Relaxed structures: amorphous SiO2/HfO2 with an oxide layer of 75% Nb and 25% V

Each slab has the added oxide between SiO2 below and HfO2 above. Learned potentials melted, quenched and relaxed it. DFT then relaxed only its middle, for up to 12 steps.

A slab (Hf24Nb6O116Si24V2), relaxed in r2SCAN:
172
Lattice="10.5 0 0 0 10.5 0 0 0 30" pbc="T T F"
O 7.487 4.775 5.293
O 4.785 4.361 5.402
O 6.222 2.207 5.565
O 9.976 4.324 5.727
O 2.153 3.563 5.762
O 9.567 6.902 5.758
Si 6.265 3.812 5.851
O 1.538 8.068 5.978
O 0.274 1.742 6.052
Si 8.825 5.439 6.056
O 9.984 9.557 6.147
O 6.051 10.086 6.125
O 8.296 1.01 6.219
Si 0.625 3.317 6.297
Si 3.409 4.463 6.285
O 2.889 5.972 6.307
O 4.306 8.141 6.382
Si 6.728 1.001 6.549
Si 10.488 8.053 6.496
Si 9.77 0.587 6.64
Si 2.859 7.511 6.747
Si 5.507 8.925 7.128
O 6.395 3.799 7.472
O 8.242 5.737 7.543
O 6.797 7.999 7.566
O 3.838 4.085 7.819
O 0.604 3.731 7.851
O 0.049 7.833 8.148
O 9.853 0.628 8.247
O 6.477 1.127 8.177
O 2.609 7.785 8.331
Si 7.15 6.618 8.36
O 4.895 9.647 8.447
Si 5.287 4.387 8.481
O 5.663 5.964 8.548
O 4.131 1.592 9.074
Si 1.319 8.269 9.133
O 1.448 9.874 9.201
Si 5.609 0.335 9.328
Si 0.772 3.269 9.402
Si 0.194 0.302 9.551
O 2.274 3.733 9.781
O 0.839 1.73 9.936
O 7.725 6.755 9.854
O 7.101 10.038 9.852
Si 3.484 2.69 10.004
O 4.916 3.89 10.061
O 9.966 3.866 10.148
O 7.381 3.727 10.321
O 9.724 9.948 10.543
O 1.393 7.823 10.71
O 8.603 1.603 10.806
Si 8.216 0.025 10.869
O 5.295 0.554 10.975
Si 8.768 3.163 10.956
Si 6.11 3.955 11.285
Si 7.581 6.503 11.432
O 3.391 2.283 11.556
O 6.381 5.423 11.855
O 9.047 6.131 12.01
Si 4.693 1.503 12.113
O 7.045 7.83 12.106
Si 1.749 8.292 12.239
O 5.752 2.789 12.338
O 1.014 4.274 12.358
O 7.833 10.261 12.434
O 8.785 3.556 12.545
O 3.303 8.754 12.454
O 0.783 9.481 12.885
Nb 0.065 5.509 13.053
O 1.218 7.046 13.165
Si 7.22 8.968 13.204
O 4.243 0.649 13.392
Si 4.151 9.529 13.663
O 5.733 9.152 13.804
O 8.466 8.549 14.219
Nb 8.425 3.404 14.441
Nb 10.249 9.191 14.466
O 7.976 1.678 14.64
O 9.873 4.904 14.733
O 2.675 5.198 14.94
O 3.313 9.225 14.99
O 6.951 4.191 15.164
O 10.045 0.267 15.32
O 0.695 8.304 15.742
O 6.132 7.444 15.963
O 9.58 2.913 16.073
V 2.892 5.043 16.487
Nb 8.674 1.077 16.562
O 7.429 10.22 16.566
O 2.048 3.327 16.723
O 4.497 4.382 16.715
Hf 2.466 8.772 16.739
O 4.493 1.488 16.879
O 3.461 6.851 16.923
V 10.003 4.464 16.977
O 0.859 5.67 17.121
O 1.891 0.194 17.221
Hf 6.434 4.115 17.171
O 8.459 5.027 17.191
O 7.124 2.152 17.281
Nb 2.791 1.787 17.471
Nb 5.33 7.536 17.456
O 4.332 9.346 17.485
Hf 5.893 0.258 17.736
O 9.537 0.845 18.186
O 6.148 5.932 18.258
O 10.251 3.713 18.475
O 6.441 8.833 18.557
O 2.029 8.052 18.719
O 2.592 4.854 19.115
O 6.128 3.665 19.203
Hf 1.142 6.181 19.195
O 3.097 2.005 19.301
O 9.754 8.946 19.435
O 5.998 0.757 19.689
O 9.699 5.904 19.732
Hf 9.778 0.39 20.136
O 4.781 7.269 20.207
Hf 5.993 5.657 20.258
O 0.482 2.116 20.427
O 8.397 1.988 20.465
Hf 2.576 3.478 20.532
Hf 9.671 3.694 20.458
Hf 6.114 8.919 20.532
Hf 2.462 8.721 20.598
Hf 6.516 2.457 20.666
O 7.354 7.164 20.681
Hf 9.351 7.649 20.743
O 1.064 7.28 20.933
O 4.436 4.369 21.095
O 7.7 4.424 21.084
O 0.932 4.581 21.088
O 4.263 9.696 21.09
O 7.986 9.795 21.114
O 1.029 10.02 21.058
O 2.627 3.276 22.711
O 6.129 3.273 22.71
O 9.624 3.275 22.709
O 2.631 8.526 22.715
O 6.125 8.524 22.709
O 9.626 8.524 22.712
O 2.627 0.553 22.907
O 6.125 0.552 22.908
O 9.627 0.55 22.906
O 2.628 5.804 22.906
O 6.127 5.801 22.904
O 9.627 5.803 22.906
Hf 0.876 4.691 23.193
Hf 4.377 4.689 23.192
Hf 7.876 4.689 23.192
Hf 0.877 9.94 23.197
Hf 4.376 9.938 23.197
Hf 7.875 9.939 23.194
Hf 2.627 2.026 24.296
Hf 6.126 2.026 24.297
Hf 9.626 2.027 24.294
Hf 2.629 7.275 24.298
Hf 6.127 7.276 24.294
Hf 9.627 7.276 24.297
O 0.876 0.881 24.721
O 4.375 0.88 24.723
O 7.877 0.881 24.718
O 0.874 3.323 24.667
O 4.378 3.321 24.668
O 7.877 3.323 24.67
O 0.878 6.13 24.72
O 4.378 6.128 24.719
O 7.877 6.13 24.718
O 0.876 8.572 24.672
O 4.38 8.571 24.674
O 7.874 8.572 24.669

A slab (Hf24Nb6O116Si24V2), relaxed in r2SCAN:
172
Lattice="10.5 0 0 0 10.5 0 0 0 30" pbc="T T F"
O 8.751 1.072 5.391
O 0.899 1.515 5.508
O 9.747 3.645 5.599
O 7.981 8.925 5.669
O 6.188 0.344 5.869
O 3.649 1.097 5.923
O 9.071 6.394 5.875
Si 9.928 2.061 5.979
Si 7.746 10.481 6.108
O 7.373 4.471 6.247
Si 8.949 4.845 6.38
Si 2.13 1.106 6.506
Si 8.864 7.868 6.55
O 10.311 8.581 6.629
Si 5.07 1.144 6.721
O 5.533 2.681 6.887
O 1.906 10.106 7.083
Si 6.373 3.944 7.398
O 9.815 1.931 7.608
O 2.064 2.247 7.64
O 8.029 0.079 7.714
O 5.334 5.141 7.739
Si 0.784 9.171 7.766
O 9.45 4.824 7.937
O 8.181 7.773 8.035
O 4.922 0.519 8.221
Si 9.256 0.728 8.547
O 1.421 7.861 8.452
O 7.304 3.575 8.692
O 10.433 10.126 8.778
O 3.167 4.187 8.888
Si 4.35 5.271 9.007
Si 2.384 2.801 9.103
O 3.718 6.763 9.087
Si 8.527 4.535 9.279
Si 4.054 0.288 9.566
Si 2.618 7.839 9.568
O 3.291 9.335 9.636
O 0.991 3.252 9.691
Si 7.983 7.616 9.679
O 3.038 1.539 9.843
O 8.137 6.005 9.895
O 8.822 0.811 10.113
O 5.216 4.839 10.323
O 6.552 8.017 10.446
O 9.192 3.711 10.511
O 9.036 8.598 10.467
O 5.017 0.456 10.848
Si 0.227 3.588 11.045
O 2.011 7.29 10.973
Si 9.409 10.084 11.069
O 0.516 10.317 11.296
O 0.578 5.065 11.612
O 3.124 5.006 11.818
Si 4.737 5.064 11.854
O 0.733 2.392 12.027
Si 1.855 5.994 11.952
Si 5.928 7.959 11.972
O 5.224 6.536 12.237
Si 4.408 0.139 12.32
Si 1.216 0.847 12.35
O 2.801 0.45 12.418
O 4.783 9.055 12.435
O 8.777 10.275 12.559
O 5.222 3.933 12.921
O 7.041 8.112 13.145
O 5.182 1.083 13.405
O 1.766 6.477 13.468
O 0.478 0.607 13.776
Si 9.374 0.359 13.962
O 8.627 1.806 14.185
O 3.108 2.434 14.311
Nb 4.969 2.718 14.374
O 1.736 8.84 14.54
Si 1.498 7.24 14.84
Nb 6.46 8.261 14.969
O 9.277 4.349 15.075
O 4.95 7.273 15.131
O 9.182 9.922 15.24
V 8.342 3.035 15.398
O 6.607 3.405 15.381
O 0.032 6.958 15.43
O 6.242 10.007 15.485
O 4.072 4.025 15.779
O 2.497 6.756 16.041
O 7.928 7.605 15.971
V 2.045 9.847 15.954
O 1.791 1.062 16.125
Nb 2.465 2.859 16.137
O 1.119 4.038 16.184
O 5.029 1.723 16.415
O 3.614 9.39 16.385
Hf 10.2 5.455 16.783
O 8.857 2.397 16.876
Hf 9.41 8.941 16.971
Nb 4.044 7.034 17.127
O 1.018 9.196 17.06
O 8.284 5.321 17.224
O 5.599 5.689 17.237
O 5.659 8.197 17.315
Hf 5.326 10.422 17.271
Hf 5.088 3.644 17.52
Nb 7.189 6.741 17.756
O 3.212 2.7 17.916
O 10.076 7.246 17.949
O 3.48 5.293 18.26
O 7.831 8.484 18.329
O 9.559 10.46 18.282
O 6.832 3.218 18.46
O 6.832 0.393 18.593
O 3.76 0.167 18.674
O 0.269 4.968 18.707
O 3.466 7.835 18.679
Hf 8.437 1.821 18.822
O 10.441 2.029 19.47
O 7.116 6.144 19.495
O 4.79 3.548 19.771
Hf 3.468 1.88 19.896
Hf 0.023 7.137 19.903
O 1.371 8.781 20.04
Nb 3.354 5.101 20.12
Hf 7.311 9.487 20.11
Hf 0.064 10.376 20.109
Hf 6.755 4.378 20.224
Hf 3.559 9.327 20.167
O 8.495 3.344 20.296
Hf 0.003 3.897 20.304
O 5.463 8.786 20.266
O 2.187 3.522 20.368
O 9.258 8.661 20.383
O 8.59 0.626 20.657
O 1.982 0.686 20.674
O 5.023 5.797 20.733
O 9.266 5.842 20.749
O 1.804 6.122 20.677
O 4.957 0.903 20.763
O 0.037 4.691 22.335
O 3.529 4.683 22.332
O 7.031 4.685 22.33
O 0.03 9.94 22.33
O 3.531 9.935 22.328
O 7.035 9.934 22.328
O 0.033 1.968 22.521
O 3.532 1.961 22.524
O 7.034 1.961 22.524
O 0.034 7.216 22.524
O 3.532 7.21 22.526
O 7.034 7.211 22.525
Hf 1.78 0.85 22.81
Hf 5.282 0.848 22.812
Hf 8.784 0.848 22.813
Hf 1.782 6.098 22.819
Hf 5.282 6.097 22.815
Hf 8.784 6.099 22.814
Hf 0.034 3.434 23.916
Hf 3.532 3.433 23.915
Hf 7.033 3.432 23.913
Hf 0.034 8.686 23.914
Hf 3.533 8.684 23.912
Hf 7.035 8.684 23.913
O 1.781 2.284 24.339
O 5.283 2.284 24.338
O 8.785 2.285 24.341
O 1.783 4.727 24.295
O 5.281 4.726 24.288
O 8.78 4.726 24.285
O 1.783 7.538 24.342
O 5.283 7.535 24.339
O 8.784 7.535 24.341
O 1.781 9.979 24.283
O 5.282 9.976 24.284
O 8.781 9.977 24.288

A slab (Hf24Nb6O116Si24V2), relaxed in r2SCAN:
172
Lattice="10.5 0 0 0 10.5 0 0 0 31" pbc="T T F"
O 8.5 3.417 5.416
O 6.526 1.433 5.934
Si 7.221 2.867 6.335
O 3.839 0.305 6.503
O 5.876 3.805 6.548
Si 9.366 3.855 6.805
Si 5.399 0.698 6.9
O 0.466 3.497 7.025
O 9.153 5.465 6.957
O 6.089 9.77 7.168
O 1.533 9.385 7.355
O 3.312 3.668 7.648
Si 2.679 0.043 7.651
O 8.234 2.994 7.687
O 7.688 7.738 7.746
O 1.906 1.447 7.883
Si 4.943 3.433 7.859
Si 1.785 3.06 7.95
O 5.182 1.82 8.09
Si 8.811 6.591 8.078
O 10.291 7.312 8.27
Si 6.584 8.789 8.335
Si 1.046 8.331 8.534
O 5.672 4.279 9.038
O 2.461 7.602 8.977
O 5.242 8.067 8.958
O 3.459 9.999 8.997
O 8.081 5.749 9.276
O 1.367 3.552 9.446
O 7.314 9.8 9.384
Si 3.756 8.474 9.529
O 0.505 9.265 9.748
Si 6.942 4.766 9.887
O 7.684 3.404 10.102
O 0.708 1.132 10.712
O 8.47 1.275 10.732
Si 0.935 2.726 10.799
Si 7.844 10.313 10.897
O 3.717 8.458 11.121
Si 0.351 10.086 11.098
Si 8.571 2.775 11.217
O 10.036 3.405 11.162
O 6.369 5.095 11.373
O 9.292 9.709 11.551
O 3.92 4.577 11.738
O 7.648 7.67 11.659
O 6.594 0.032 11.955
O 1.916 3.003 12.049
O 3.951 0.38 12.122
O 5.508 2.515 12.24
O 1.53 9.65 12.156
Si 5.392 4.156 12.273
Si 3.154 9.472 12.253
Si 2.602 4.335 12.623
O 1.649 5.641 12.559
Si 5.392 0.929 12.67
O 8.077 3.167 12.716
O 10.099 7.125 13.002
V 8.354 7.358 13.048
O 7.897 5.758 13.595
O 3.598 8.753 13.617
Si 0.5 5.92 13.655
Si 8.543 4.26 13.801
O 10.126 4.546 13.792
O 5.506 4.693 13.813
O 3.021 4.196 14.194
O 5.336 0.733 14.298
O 7.875 8.519 14.317
Si 4.287 4.997 14.847
O 3.952 6.594 15.005
O 1.016 6.25 15.145
Si 3.997 8.203 15.064
O 8.086 3.591 15.178
O 5.441 8.787 15.633
O 3.017 9.084 16.039
Nb 7.434 8.051 16.096
Nb 4.852 0.38 16.191
O 4.599 4.4 16.305
O 3.771 1.822 16.41
O 6.243 6.45 16.35
O 8.86 6.935 16.414
Si 8.4 3.466 16.736
Hf 0.209 6.256 16.931
O 6.335 0.973 16.998
O 1.639 3.299 17.234
O 9.7 4.319 17.181
O 0.745 8.223 17.241
O 8.784 1.971 17.261
O 7.801 9.32 17.338
O 6.961 3.837 17.431
V 6.12 5.332 17.61
Hf 3.457 3.34 17.726
Nb 2.041 9.425 17.749
O 1.168 0.563 17.84
O 4.135 10.176 18.044
Hf 0.181 2.336 18.161
Hf 7.625 0.51 18.544
O 4.615 5.221 18.545
O 1.321 5.856 18.498
O 7.269 6.123 18.639
O 3.585 2.04 19.234
O 2.309 8.666 19.432
O 9.4 0.932 19.454
O 6.39 1.595 19.728
O 8.811 3.943 19.804
O 6.473 9.631 19.829
Hf 4.646 0.395 19.942
O 0.767 3.088 19.884
O 2.977 4.21 20.223
O 6.272 4.232 20.226
O 9.699 8.893 20.221
Nb 7.899 5.455 20.406
Hf 1.444 5.598 20.425
O 9.819 6.117 20.475
Nb 4.57 5.348 20.597
O 5.883 6.757 20.701
O 2.727 0.291 20.841
O 3.263 6.708 20.872
Hf 2.524 2.282 21.183
Hf 9.682 0.263 21.326
Hf 2.559 8.726 21.419
Hf 9.826 3.258 21.514
Hf 6.462 8.494 21.485
O 4.62 1.803 21.615
Hf 6.421 2.708 21.555
Nb 9.809 7.807 21.655
O 0.597 1.638 21.818
O 8.312 1.777 21.756
O 8.012 7.017 21.755
O 1.114 7.163 21.751
O 4.583 9.294 21.782
O 0.943 4.375 22.07
O 4.736 4.386 22.15
O 8.009 4.352 22.109
O 0.739 9.533 22.099
O 8.174 9.541 22.122
O 2.766 3.084 23.717
O 6.262 3.088 23.72
O 9.768 3.091 23.715
O 2.767 8.335 23.708
O 6.267 8.339 23.712
O 9.767 8.341 23.716
O 2.768 0.362 23.911
O 6.269 0.367 23.905
O 9.768 0.367 23.903
O 2.766 5.61 23.904
O 6.268 5.614 23.907
O 9.765 5.618 23.914
Hf 1.014 4.499 24.199
Hf 4.517 4.495 24.198
Hf 8.018 4.502 24.201
Hf 1.017 9.749 24.194
Hf 4.519 9.749 24.195
Hf 8.018 9.75 24.195
Hf 2.768 1.833 25.301
Hf 6.268 1.832 25.301
Hf 9.769 1.834 25.297
Hf 2.768 7.083 25.292
Hf 6.268 7.086 25.296
Hf 9.768 7.088 25.301
O 1.016 0.684 25.724
O 4.52 0.686 25.722
O 8.018 0.685 25.723
O 1.013 3.126 25.673
O 4.513 3.128 25.677
O 8.019 3.126 25.671
O 1.019 5.937 25.725
O 4.517 5.936 25.718
O 8.015 5.938 25.73
O 1.019 8.378 25.667
O 4.516 8.378 25.666
O 8.017 8.38 25.669

A slab (Hf24Nb6O116Si24V2), relaxed in r2SCAN:
172
Lattice="10.5 0 0 0 10.5 0 0 0 30" pbc="T T F"
O 8.848 3.365 5.348
O 1.021 2.878 5.369
O 9.662 0.844 5.499
O 3.728 3.622 5.534
O 8.934 8.699 5.496
O 1.872 5.429 5.555
O 8.555 5.945 5.578
O 5.6 1.878 5.837
O 6.349 4.383 5.83
Si 10.038 2.383 5.888
Si 2.183 3.877 5.964
Si 7.954 4.515 6.095
O 3.03 7.819 6.183
Si 8.817 10.15 6.231
Si 5.149 3.364 6.282
Si 9.135 7.288 6.297
O 7.244 10.468 6.347
O 4.617 9.996 6.351
Si 1.817 6.752 6.51
O 0.26 7.228 6.475
Si 5.798 0.552 6.727
Si 4.233 8.568 7.017
O 5.679 7.827 7.212
O 10.024 2.492 7.516
O 2.139 3.711 7.585
O 8.171 4.303 7.71
O 8.223 7.359 7.656
O 9.385 9.998 7.732
O 4.959 3.397 7.91
O 2.187 6.271 8.022
O 5.723 0.973 8.309
Si 6.803 7.678 8.381
Si 9.48 3.697 8.458
O 3.749 8.803 8.531
O 1.15 9.013 8.529
O 0.044 4.913 8.561
Si 1.66 4.864 8.617
Si 10.202 9.527 9.013
O 6.755 9.102 9.109
O 6.506 6.488 9.398
Si 4.942 3.222 9.492
Si 2.493 8.994 9.495
Si 6.366 0.085 9.58
O 10.359 0.464 9.866
O 3.81 2.187 9.985
O 8.926 3.36 9.971
O 6.374 2.761 10.092
O 4.686 4.703 10.107
O 1.989 4.628 10.167
O 9.313 8.883 10.241
O 7.727 0.58 10.321
O 2.623 10.359 10.354
O 2.546 7.723 10.479
Si 5.793 5.757 10.631
O 5.203 0.019 10.679
Si 9.138 10.466 10.819
Si 3.815 0.823 10.874
Si 7.605 3.389 10.94
O 6.983 4.896 11.388
O 4.974 6.847 11.509
Si 1.836 4.725 11.775
Si 3.409 7.252 11.763
O 0.282 4.832 12.239
O 9.384 0.252 12.374
O 3.75 1.214 12.433
O 7.84 2.696 12.389
O 2.555 3.461 12.435
O 2.625 5.999 12.368
O 3.352 8.489 12.795
Si 3.705 2.646 13.206
O 5.18 3.361 13.235
Si 10.08 4.541 13.684
O 8.496 4.983 13.746
Nb 9.131 1.312 13.926
O 10.153 2.938 13.905
Nb 6.931 3.877 13.989
V 3.181 8.661 14.53
O 7.825 0.198 14.728
O 3.187 2.407 14.721
O 0.408 5.344 14.83
O 2.694 10.298 14.845
O 7.733 2.592 14.965
O 10.448 0.6 15.085
O 4.75 8.257 15.1
O 2.103 7.605 15.171
O 6.084 4.708 15.506
O 5.337 1.097 15.815
O 10.17 8.355 15.858
Nb 3.478 1.11 16.082
Nb 0.311 6.589 16.273
Nb 7.073 0.635 16.491
V 10.355 9.966 16.491
O 9.238 6.04 16.95
Hf 5.141 8.168 17.061
O 3.741 9.812 17.101
O 8.915 10.427 17.15
Nb 5.241 4.841 17.226
O 4.057 6.316 17.234
O 4.257 3.311 17.263
O 6.594 6.84 17.438
O 6.453 9.652 17.351
O 2.421 1.609 17.529
O 7.227 2.066 17.656
O 1.452 6.356 17.716
O 1.05 9.959 17.654
O 6.474 4.523 18.709
Hf 8.09 6.423 18.713
Hf 2.899 10.06 18.938
O 9.51 1.575 19.021
O 9.309 7.914 19.002
O 4.336 8.225 19.024
O 4.424 1.108 19.098
Hf 3.075 2.744 19.187
Hf 8.12 2.921 19.239
O 9.115 4.674 19.165
Hf 2.841 6.645 19.231
O 3.866 4.765 19.265
O 1.861 8.486 19.7
O 1.303 3.391 19.902
O 1.992 0.977 20.035
O 6.63 6.56 20.307
O 1.346 6.212 20.483
Hf 0.021 8.071 20.535
O 6.656 9.888 20.51
Hf 0.111 1.288 20.566
O 6.662 2.767 20.608
Hf 5.395 4.735 20.6
Hf 5.544 1.012 20.713
Hf 0.023 4.723 20.659
Hf 5.541 8.268 20.718
O 9.874 9.947 21.045
O 4.135 2.947 21.053
O 4.162 6.479 21.094
O 4.124 9.896 21.116
O 9.405 2.953 21.151
O 9.372 6.435 21.158
O 0.078 1.189 22.747
O 0.079 8.189 22.748
O 5.331 1.192 22.766
O 0.078 4.684 22.75
O 5.329 4.69 22.765
O 5.331 8.185 22.765
O 8.049 4.686 22.944
O 8.05 8.185 22.941
O 2.803 1.188 22.953
O 8.049 1.185 22.95
O 2.804 4.684 22.956
O 2.805 8.189 22.955
Hf 9.167 2.936 23.228
Hf 3.921 6.437 23.249
Hf 9.169 6.435 23.228
Hf 3.919 9.938 23.248
Hf 9.167 9.935 23.227
Hf 3.921 2.936 23.252
Hf 1.326 1.185 24.336
Hf 6.585 1.184 24.348
Hf 1.33 4.683 24.338
Hf 6.586 4.685 24.345
Hf 1.33 8.186 24.336
Hf 6.587 8.183 24.343
O 0.036 2.935 24.703
O 5.291 2.939 24.725
O 0.037 6.436 24.703
O 5.29 6.437 24.725
O 0.034 9.941 24.702
O 5.29 9.938 24.72
O 2.478 2.933 24.773
O 7.734 2.936 24.761
O 2.476 6.436 24.765
O 7.735 6.435 24.759
O 2.475 9.936 24.769
O 7.733 9.93 24.762

A slab (Hf24Nb6O116Si24V2), relaxed in r2SCAN:
172
Lattice="10.5 0 0 0 10.5 0 0 0 30" pbc="T T F"
O 0.058 4.29 5.181
O 0.013 8.662 5.173
O 9.067 2.102 5.29
O 8.322 10.027 5.252
O 1.52 6.485 5.424
O 8.272 7.332 5.447
O 2.605 4.09 5.546
O 2.578 8.879 5.513
O 6.614 1.457 5.571
O 8.034 4.657 5.644
Si 9.034 8.709 5.823
Si 8.101 0.973 5.926
Si 9.26 3.594 5.85
Si 1.323 4.971 5.921
Si 1.286 8.006 5.902
O 4.821 10.1 5.937
O 4.25 2.17 6.03
O 4.728 7.453 6.067
Si 5.319 1.043 6.426
O 4.949 4.838 6.369
Si 3.943 8.838 6.363
Si 3.852 3.66 6.459
Si 8.076 6.075 6.451
Si 5.199 6.271 7.073
O 6.773 6.34 7.334
O 9.126 8.83 7.447
O 8.233 0.871 7.549
O 9.481 3.463 7.468
O 1.112 4.947 7.549
O 9.29 6.03 7.532
O 1.049 8.034 7.514
O 3.565 8.89 7.942
O 5.707 0.946 8.017
O 3.523 3.583 8.019
Si 10.117 4.784 8.171
Si 10.39 8.672 8.45
O 4.507 6.543 8.521
Si 7.152 0.854 8.768
O 1.491 1.993 8.796
O 0.282 10.146 8.973
Si 3.913 7.873 9.169
Si 2.698 3.039 9.277
O 7.414 2.178 9.687
O 10.044 7.749 9.713
Si 0.687 0.968 9.771
O 10.018 4.742 9.75
O 7.328 10.099 9.8
O 2.553 7.773 10.055
O 3.678 2.213 10.263
O 2.243 4.257 10.267
O 5.113 8.084 10.251
O 9.915 1.72 10.399
O 4.256 10.329 10.706
Si 8.453 2.157 10.94
O 1.708 0.58 10.97
Si 3.266 0.977 11.204
Si 9.663 4.787 11.33
Si 9.842 7.783 11.317
Si 7.584 9.971 11.427
Si 4.839 9.062 11.498
O 8.547 3.636 11.61
O 9.258 6.313 11.721
Si 2.336 7.653 11.66
O 8.8 8.946 11.718
Si 2.064 4.616 11.842
O 7.946 0.975 11.947
O 0.807 8.088 11.995
O 2.524 6.132 12.132
O 0.491 4.413 12.171
O 6.248 9.418 12.191
O 3.59 8.449 12.413
O 3.509 1.162 12.77
O 2.924 3.771 12.915
Nb 3.03 2.367 14.189
O 5.313 6.289 14.396
O 1.371 1.786 14.593
O 6.856 8.181 14.962
O 4.552 1.587 15.141
Nb 3.85 7.225 15.311
O 8.456 5.777 15.574
O 2.673 8.688 15.562
O 2.687 5.863 15.755
Nb 6.702 6.296 15.784
O 2.878 3.308 15.958
O 8.389 9.951 16.096
V 7.027 9.03 16.427
O 5.402 9.855 16.409
O 0.085 0.373 16.526
O 0.463 4.152 16.546
O 6.237 4.493 16.49
O 0.158 7.515 16.525
Hf 1.065 2.202 16.648
O 4.883 7.139 16.752
Nb 4.427 0.882 16.874
O 7.822 1.986 16.906
Hf 1.196 9.134 16.911
O 2.586 0.657 17.006
Hf 9.905 5.795 17.092
Nb 2.618 4.732 17.332
O 7.349 7.488 17.267
V 7.077 3.364 17.534
Nb 9.008 0.391 17.818
O 5.038 2.422 17.828
O 8.421 4.293 17.977
O 7.19 10.024 18.213
O 2.179 3.022 18.302
O 1.348 5.807 18.262
O 10.31 1.944 18.434
O 3.909 5.226 18.537
O 9.959 9.405 18.513
O 2.115 8.906 18.631
O 4.561 0.184 18.968
O 9.562 6.347 19.094
O 6.864 2.901 19.283
O 8.73 0.748 19.809
O 6.244 6.382 19.786
Hf 4.965 2.253 19.93
Hf 6.227 9.563 19.933
Hf 1.283 2.453 19.985
Hf 8.667 2.861 20.137
O 10.321 3.963 20.098
Hf 3.101 9.79 20.07
Hf 0.852 5.961 20.218
O 4.606 8.402 20.183
O 7.919 8.528 20.336
Hf 4.429 5.958 20.39
Hf 8.067 6.508 20.35
O 3.099 1.606 20.602
Hf 9.849 9.522 20.566
O 1.041 0.262 20.705
O 2.129 4.284 20.767
O 6.14 0.862 20.896
O 4.967 4.032 20.852
O 0.321 7.852 20.99
O 7.843 4.549 21.137
O 2.601 6.786 21.146
O 8.543 2.04 21.994
O 0.667 2.422 22.139
O 3.441 9.957 22.164
O 0.323 5.677 22.304
O 8.593 6.794 22.363
O 8.765 9.624 22.419
O 5.176 6.008 22.479
O 6.08 9.382 22.56
Hf 1.683 4.177 22.725
Hf 6.668 4.489 22.746
Hf 7.109 0.728 22.828
Hf 1.969 0.831 22.76
O 5.973 2.567 22.901
Hf 1.575 7.438 22.982
O 1.117 9.407 23.097
O 2.996 2.727 23.252
Hf 7.247 7.911 23.508
Hf 9.667 2.413 23.671
O 2.611 5.633 23.731
O 8.301 3.908 23.792
Hf 9.456 5.72 23.888
Hf 4.455 9.547 23.963
Hf 9.84 9.691 24.129
O 7.178 5.983 24.194
O 3.159 7.961 24.189
O 8.489 0.869 24.336
O 0.488 0.963 24.281
Hf 4.582 2.318 24.334
O 0.263 4.101 24.313
Hf 4.465 6.221 24.294
O 0.039 7.38 24.374
O 3.26 0.61 24.493
O 5.773 0.628 24.454
O 5.544 7.933 24.727
O 4.913 4.268 24.808
O 8.306 8.669 24.901
